Cubic LuVF6 from first principles

LuVF6 was derived from ScVF6 (Fm-3m; itself a constructed crystal) by replacing Sc by Lu.

Method
The geometry is from r2SCAN (VASP, 520 eV cutoff) under symmetry constraints. Values from PBEsol (VASP) and the machine-learned potential MACE-MPA-0 follow a separate relaxation.

Computing times, on virtual CPUs of a shared Intel Xeon server
Method | k-points | One run
r2SCAN (VASP) | 9×9×9 | not given
PBEsol (VASP) | 9×9×9 | not given
mBEEF (VASP) | 9×9×9 | not given
HSE06 (VASP) | 5×5×5 | not given
MACE-MPA-0 | n/a | under 1 s on 1 CPU
PBEsol+DMFT (w2dynamics) | 12×12×12 | 7.5 min on 8 CPUs
One run is the wall time to compute the 8-atom cell from scratch, at fixed geometry with those k-points, plus any analysis of its bands, orbitals and charges, which differs between methods. DMFT's k-points and times are for primitive cells, which can have fewer atoms, and one run covers its bands and all the iterations of its loop.

r2SCAN often misses the gap of magnetic compounds like this one. The spins were started parallel, and another order may lie lower.

Structure
The crystal is cubic (Fm-3m). Its primitive cell in JSON:
{"lattice_angstrom": [[0.0, 4.069, 4.069], [4.069, 0.0, 4.069], [4.069, 4.069, 0.0]], "species": ["F", "F", "F", "F", "F", "F", "Lu", "V"], "fractional": [[0.7378, 0.2622, 0.2622], [0.2622, 0.7378, 0.7378], [0.2622, 0.7378, 0.2622], [0.7378, 0.2622, 0.7378], [0.2622, 0.2622, 0.7378], [0.7378, 0.7378, 0.2622], [0.0, 0.0, 0.0], [0.5, 0.5, 0.5]]}

Properties
Property | Method and value
Formation energy (eV/atom) | r2SCAN gives −3.767, PBEsol gives −3.416
Spin moment per atom (μB) | r2SCAN gives 0.25, PBEsol gives 0.25
Volume per atom (Å³) | r2SCAN gives 16.84, PBEsol gives 16.67, MACE-MPA-0 gives 17.37
Bulk modulus (GPa) | MACE-MPA-0 gives 84

It has no band gap in r2SCAN, and the states at the Fermi level are mainly V d. Dynamical mean-field theory (PBEsol+DMFT in w2dynamics; U = 5.8 eV and J = 0.64 eV on V d; a static U of 12 eV on F p; no 4f states) describes the paramagnet at 600 K. Such results depend on U and J, and a gap is typically 0.6 eV off. The paramagnet is an insulator, whose states are 92% V d just below the gap and 95% just above. It has a gap of about 3.4 eV and unscreened d moments of up to 2.0 μB.

Stability
At 0 K, MACE-MPA-0 finds no imaginary vibration in a supercell of 64 atoms.